Relaxed surfaces of Ti7NbN8 (Fm-3m)

Miller indices refer to the conventional cell with roughly a = 8.6 Å. A slab's termination, or an adsorbate's site, needn't be the most stable one. Unless it was free, the lattice is the bulk crystal's, which may come from another functional.

A (100) slab (24 N, 3 Nb and 21 Ti atoms), relaxed in r2SCAN with the first 24 atoms held:
48
Lattice="6.021 0 0 0 6.021 0 0 0 25.4571" pbc="T T F"
N 1.488 1.488 6.081
N 4.533 1.488 6.081
N 1.488 4.533 6.081
N 4.533 4.533 6.081
Ti 0 0 6.266
Ti 3.011 0 6.281
Ti 0 3.011 6.281
Nb 3.011 3.011 6.277
N 0 0 8.22
N 3.011 0 8.269
Ti 1.508 1.508 8.289
Ti 4.513 1.508 8.289
N 0 3.011 8.269
N 3.011 3.011 8.307
Ti 1.508 4.513 8.289
Ti 4.513 4.513 8.289
Nb 0 0 10.398
Ti 3.011 0 10.398
N 1.529 1.529 10.398
N 4.492 1.529 10.398
Ti 0 3.011 10.398
Ti 3.011 3.011 10.398
N 1.529 4.492 10.398
N 4.492 4.492 10.398
N 0 0 12.529
N 3.011 0 12.499
N 0 3.011 12.499
N 3.011 3.011 12.457
Ti 1.507 1.507 12.56
Ti 4.514 1.507 12.56
Ti 1.507 4.514 12.56
Ti 4.514 4.514 12.56
Ti 0 0 14.618
Ti 3.011 0 14.615
Ti 0 3.011 14.615
Nb 3.011 3.011 14.643
N 1.477 1.477 14.664
N 4.544 1.477 14.664
N 1.477 4.544 14.664
N 4.544 4.544 14.664
Ti 1.507 1.507 16.644
Ti 4.514 1.507 16.644
Ti 1.507 4.514 16.644
Ti 4.514 4.514 16.644
N 0 0 16.811
N 3.011 0 16.801
N 0 3.011 16.801
N 3.011 3.011 16.891

A (100) slab with H added as an adsorbate (1 H, 24 N, 3 Nb and 21 Ti atoms), relaxed in r2SCAN with the first 24 atoms held:
49
Lattice="6.021 0 0 0 6.021 0 0 0 25.4571" pbc="T T F"
N 3.011 3.011 6.038
N 0 0 6.149
N 3.011 0 6.157
N 0 3.011 6.157
Ti 1.512 1.512 6.304
Ti 4.51 1.512 6.304
Ti 1.512 4.51 6.304
Ti 4.51 4.51 6.304
Ti 0 0 8.33
Ti 3.011 0 8.335
N 1.477 1.477 8.296
N 4.544 1.477 8.296
Ti 0 3.011 8.335
Nb 3.011 3.011 8.283
N 1.477 4.544 8.296
N 4.544 4.544 8.296
N 0 0 10.398
N 3.011 0 10.431
Ti 1.505 1.505 10.431
Ti 4.516 1.505 10.431
N 0 3.011 10.431
Ti 1.505 4.516 10.431
Ti 4.516 4.516 10.431
N 3.011 3.011 10.464
N 1.532 1.532 12.532
N 4.489 1.532 12.532
N 1.532 4.489 12.532
N 4.489 4.489 12.532
Nb 0 0 12.592
Ti 3.011 0 12.58
Ti 0 3.011 12.58
Ti 3.011 3.011 12.588
N 3.011 3.011 14.643
N 0 0 14.739
N 3.011 0 14.701
Ti 1.533 1.533 14.671
Ti 4.488 1.533 14.671
N 0 3.011 14.701
Ti 1.533 4.488 14.671
Ti 4.488 4.488 14.671
Ti 0 0 16.674
Ti 3.011 0 16.69
Ti 0 3.011 16.69
N 1.483 1.483 16.839
N 4.538 1.483 16.839
N 1.483 4.538 16.839
N 4.538 4.538 16.839
Nb 3.011 3.011 16.886
H 3.011 3.011 18.703

A (100) slab with H added as an adsorbate (1 H, 24 N, 3 Nb and 21 Ti atoms), relaxed in r2SCAN with the first 24 atoms held:
49
Lattice="6.021 0 0 0 6.021 0 0 0 25.4571" pbc="T T F"
N 3.011 3.011 6.038
N 0 0 6.149
N 3.011 0 6.157
N 0 3.011 6.157
Ti 1.512 1.512 6.304
Ti 4.51 1.512 6.304
Ti 1.512 4.51 6.304
Ti 4.51 4.51 6.304
Ti 0 0 8.33
Ti 3.011 0 8.335
N 1.477 1.477 8.296
N 4.544 1.477 8.296
Ti 0 3.011 8.335
Nb 3.011 3.011 8.283
N 1.477 4.544 8.296
N 4.544 4.544 8.296
N 0 0 10.398
N 3.011 0 10.431
Ti 1.505 1.505 10.431
Ti 4.516 1.505 10.431
N 0 3.011 10.431
Ti 1.505 4.516 10.431
Ti 4.516 4.516 10.431
N 3.011 3.011 10.464
N 1.533 1.532 12.53
N 4.488 1.532 12.53
N 1.533 4.489 12.53
N 4.488 4.489 12.53
Nb 0 0 12.596
Ti 3.011 0 12.572
Ti 0 3.011 12.554
Ti 3.011 3.011 12.612
N 3.011 0 14.695
Ti 1.472 1.532 14.661
Ti 4.549 1.532 14.661
N 0 3.011 14.683
N 3.011 3.011 14.671
Ti 1.472 4.489 14.661
Ti 4.549 4.489 14.661
N 0 0 14.753
Ti 0 0 16.7
Ti 3.011 0 16.657
Nb 3.011 3.011 16.689
N 1.501 1.479 16.833
N 4.52 1.479 16.833
N 1.501 4.542 16.833
N 4.52 4.542 16.833
Ti 0 3.011 16.896
H 0 3.011 18.642

A (100) slab with S added as an adsorbate (24 N, 3 Nb, 1 S and 21 Ti atoms), relaxed in r2SCAN with the first 24 atoms held:
49
Lattice="6.021 0 0 0 6.021 0 0 0 25.4571" pbc="T T F"
N 3.011 3.011 6.038
N 0 0 6.149
N 3.011 0 6.157
N 0 3.011 6.157
Ti 1.512 1.512 6.304
Ti 4.51 1.512 6.304
Ti 1.512 4.51 6.304
Ti 4.51 4.51 6.304
Ti 0 0 8.33
Ti 3.011 0 8.335
N 1.477 1.477 8.296
N 4.544 1.477 8.296
Ti 0 3.011 8.335
Nb 3.011 3.011 8.283
N 1.477 4.544 8.296
N 4.544 4.544 8.296
N 0 0 10.398
N 3.011 0 10.431
Ti 1.505 1.505 10.431
Ti 4.516 1.505 10.431
N 0 3.011 10.431
Ti 1.505 4.516 10.431
Ti 4.516 4.516 10.431
N 3.011 3.011 10.464
N 1.537 1.537 12.531
N 4.484 1.537 12.532
N 1.537 4.484 12.531
N 4.484 4.484 12.532
Nb 0 0 12.614
Ti 3.011 0 12.589
Ti 0 3.011 12.589
Ti 3.01 3.011 12.562
N 3.01 0 14.7
Ti 1.531 1.531 14.664
Ti 4.49 1.531 14.664
N 0 3.011 14.7
N 3.01 3.011 14.682
Ti 1.531 4.49 14.664
Ti 4.49 4.49 14.664
N 0 0 14.77
Ti 0.001 0 16.683
Ti 3.01 0 16.682
Ti 6.02 3.011 16.682
N 1.499 1.499 16.808
N 4.521 1.5 16.808
N 1.499 4.522 16.808
N 4.521 4.521 16.808
Nb 3.01 3.011 17.307
S 3.007 3.011 19.476

A (100) slab with S added as an adsorbate (24 N, 3 Nb, 1 S and 21 Ti atoms), relaxed in r2SCAN with the first 24 atoms held:
49
Lattice="6.021 0 0 0 6.021 0 0 0 25.4571" pbc="T T F"
N 3.011 3.011 6.038
N 0 0 6.149
N 3.011 0 6.157
N 0 3.011 6.157
Ti 1.512 1.512 6.304
Ti 4.51 1.512 6.304
Ti 1.512 4.51 6.304
Ti 4.51 4.51 6.304
Ti 0 0 8.33
Ti 3.011 0 8.335
N 1.477 1.477 8.296
N 4.544 1.477 8.296
Ti 0 3.011 8.335
Nb 3.011 3.011 8.283
N 1.477 4.544 8.296
N 4.544 4.544 8.296
N 0 0 10.398
N 3.011 0 10.431
Ti 1.505 1.505 10.431
Ti 4.516 1.505 10.431
N 0 3.011 10.431
Ti 1.505 4.516 10.431
Ti 4.516 4.516 10.431
N 3.011 3.011 10.464
N 1.528 1.534 12.533
N 4.491 1.534 12.532
Ti 6.02 3.011 12.519
N 1.528 4.487 12.533
N 4.491 4.487 12.532
Ti 3.009 0 12.568
Nb 6.019 0 12.615
Ti 3.01 3.011 12.622
N 3.008 0 14.724
Ti 1.46 1.542 14.666
Ti 4.558 1.54 14.664
N 3.009 3.011 14.686
N 6.02 3.011 14.688
Ti 1.46 4.479 14.666
Ti 4.558 4.481 14.664
N 6.02 0 14.761
Ti 3.007 0 16.676
Ti 6.015 0 16.709
Nb 3.008 3.011 16.705
N 1.501 1.479 16.81
N 4.512 1.479 16.806
N 1.501 4.542 16.81
N 4.512 4.542 16.806
Ti 6.016 3.011 17.264
S 5.983 3.011 19.372

A (100) slab (24 N, 3 Nb and 21 Ti atoms), relaxed in r2SCAN with the first 24 atoms held:
48
Lattice="6.021 0 0 0 6.021 0 0 0 25.4571" pbc="T T F"
N 3.011 3.011 6.038
N 0 0 6.149
N 3.011 0 6.157
N 0 3.011 6.157
Ti 1.512 1.512 6.304
Ti 4.51 1.512 6.304
Ti 1.512 4.51 6.304
Ti 4.51 4.51 6.304
Ti 0 0 8.33
Ti 3.011 0 8.335
N 1.477 1.477 8.296
N 4.544 1.477 8.296
Ti 0 3.011 8.335
Nb 3.011 3.011 8.283
N 1.477 4.544 8.296
N 4.544 4.544 8.296
N 0 0 10.398
N 3.011 0 10.431
Ti 1.505 1.505 10.431
Ti 4.516 1.505 10.431
N 0 3.011 10.431
Ti 1.505 4.516 10.431
Ti 4.516 4.516 10.431
N 3.011 3.011 10.464
N 1.533 1.533 12.526
N 4.488 1.533 12.525
N 1.533 4.488 12.526
N 4.488 4.488 12.525
Nb 0 0 12.59
Ti 3.01 0 12.576
Ti 0 3.011 12.576
Ti 3.011 3.011 12.601
Ti 1.503 1.503 14.65
Ti 4.518 1.503 14.649
Ti 1.503 4.518 14.65
Ti 4.518 4.518 14.649
N 3.01 0 14.688
N 0 3.011 14.688
N 3.01 3.011 14.652
N 0.001 0 14.752
Ti 3.011 0 16.665
Ti 6.019 0 16.685
Ti 0 3.011 16.665
Nb 3.011 3.011 16.664
N 1.49 1.49 16.871
N 4.531 1.49 16.871
N 1.49 4.531 16.871
N 4.531 4.531 16.871

A (100) slab with F added as an adsorbate (1 F, 24 N, 3 Nb and 21 Ti atoms), relaxed in r2SCAN with the first 24 atoms held:
49
Lattice="6.021 0 0 0 6.021 0 0 0 25.4571" pbc="T T F"
N 3.011 3.011 6.038
N 0 0 6.149
N 3.011 0 6.157
N 0 3.011 6.157
Ti 1.512 1.512 6.304
Ti 4.51 1.512 6.304
Ti 1.512 4.51 6.304
Ti 4.51 4.51 6.304
Ti 0 0 8.33
Ti 3.011 0 8.335
N 1.477 1.477 8.296
N 4.544 1.477 8.296
Ti 0 3.011 8.335
Nb 3.011 3.011 8.283
N 1.477 4.544 8.296
N 4.544 4.544 8.296
N 0 0 10.398
N 3.011 0 10.431
Ti 1.505 1.505 10.431
Ti 4.516 1.505 10.431
N 0 3.011 10.431
Ti 1.505 4.516 10.431
Ti 4.516 4.516 10.431
N 3.011 3.011 10.464
N 1.534 1.534 12.527
N 4.487 1.534 12.527
N 1.534 4.487 12.527
N 4.487 4.487 12.527
Nb 0 0 12.597
Ti 3.011 0 12.582
Ti 0 3.01 12.582
Ti 3.01 3.011 12.599
N 0 0 14.741
N 3.011 0 14.689
Ti 1.518 1.518 14.654
Ti 4.504 1.518 14.654
N 0 3.01 14.689
N 3.011 3.01 14.717
Ti 1.518 4.503 14.654
Ti 4.503 4.503 14.654
Ti 0 0 16.665
Ti 3.01 -0.001 16.667
Ti 0.001 3.011 16.667
N 1.485 1.485 16.817
N 4.536 1.485 16.818
N 1.485 4.536 16.817
N 4.536 4.536 16.817
Nb 3.011 3.01 16.929
F 3.01 3.011 18.84

A (100) slab with F added as an adsorbate (1 F, 24 N, 3 Nb and 21 Ti atoms), relaxed in r2SCAN with the first 24 atoms held:
49
Lattice="6.021 0 0 0 6.021 0 0 0 25.4571" pbc="T T F"
N 1.488 1.488 6.081
N 4.533 1.488 6.081
N 1.488 4.533 6.081
N 4.533 4.533 6.081
Ti 0 0 6.266
Ti 3.011 0 6.281
Ti 0 3.011 6.281
Nb 3.011 3.011 6.277
N 0 0 8.22
N 3.011 0 8.269
Ti 1.508 1.508 8.289
Ti 4.513 1.508 8.289
N 0 3.011 8.269
N 3.011 3.011 8.307
Ti 1.508 4.513 8.289
Ti 4.513 4.513 8.289
Nb 0 0 10.398
Ti 3.011 0 10.398
N 1.529 1.529 10.398
N 4.492 1.529 10.398
Ti 0 3.011 10.398
Ti 3.011 3.011 10.398
N 1.529 4.492 10.398
N 4.492 4.492 10.398
N 3.009 3.009 12.446
N 0.001 0.001 12.529
N 3.009 0.001 12.501
Ti 1.514 1.514 12.54
N 0.001 3.009 12.501
Ti 4.513 1.507 12.571
Ti 1.507 4.513 12.571
Ti 4.507 4.507 12.565
Ti 0.029 0.029 14.625
Ti 2.985 0.029 14.623
Ti 0.029 2.985 14.623
Nb 2.988 2.988 14.623
N 1.476 1.476 14.71
N 4.544 1.478 14.674
N 1.478 4.544 14.674
N 4.54 4.54 14.68
Ti 4.521 4.521 16.637
Ti 4.517 1.499 16.652
Ti 1.499 4.517 16.652
N 3.016 3.016 16.826
N 6.013 3.018 16.766
N 3.018 6.013 16.766
N 6.005 6.005 16.783
Ti 1.5 1.5 16.987
F 1.478 1.478 18.785

A (100) slab with F added as an adsorbate (1 F, 24 N, 3 Nb and 21 Ti atoms), relaxed in r2SCAN with the first 24 atoms held:
49
Lattice="6.021 0 0 0 6.021 0 0 0 25.4571" pbc="T T F"
N 3.011 3.011 6.038
N 0 0 6.149
N 3.011 0 6.157
N 0 3.011 6.157
Ti 1.512 1.512 6.304
Ti 4.51 1.512 6.304
Ti 1.512 4.51 6.304
Ti 4.51 4.51 6.304
Ti 0 0 8.33
Ti 3.011 0 8.335
N 1.477 1.477 8.296
N 4.544 1.477 8.296
Ti 0 3.011 8.335
Nb 3.011 3.011 8.283
N 1.477 4.544 8.296
N 4.544 4.544 8.296
N 0 0 10.398
N 3.011 0 10.431
Ti 1.505 1.505 10.431
Ti 4.516 1.505 10.431
N 0 3.011 10.431
Ti 1.505 4.516 10.431
Ti 4.516 4.516 10.431
N 3.011 3.011 10.464
N 1.53 1.533 12.527
N 4.491 1.533 12.528
N 1.53 4.488 12.527
N 4.491 4.488 12.528
Nb 0.001 0 12.602
Ti 3.01 0 12.571
Ti 0.001 3.01 12.552
Ti 3.01 3.01 12.614
N 0 0 14.749
N 3.011 0 14.698
Ti 1.477 1.526 14.653
Ti 4.544 1.527 14.654
N 0 3.01 14.729
N 3.011 3.01 14.665
Ti 1.477 4.494 14.654
Ti 4.544 4.494 14.655
Ti 3.009 0 16.654
Nb 3.01 3.01 16.676
Ti 0.001 6.02 16.687
N 1.503 1.477 16.822
N 4.519 1.477 16.821
N 1.503 4.543 16.822
N 4.519 4.543 16.822
Ti 0.005 3.01 16.979
F 0.001 3.011 18.79
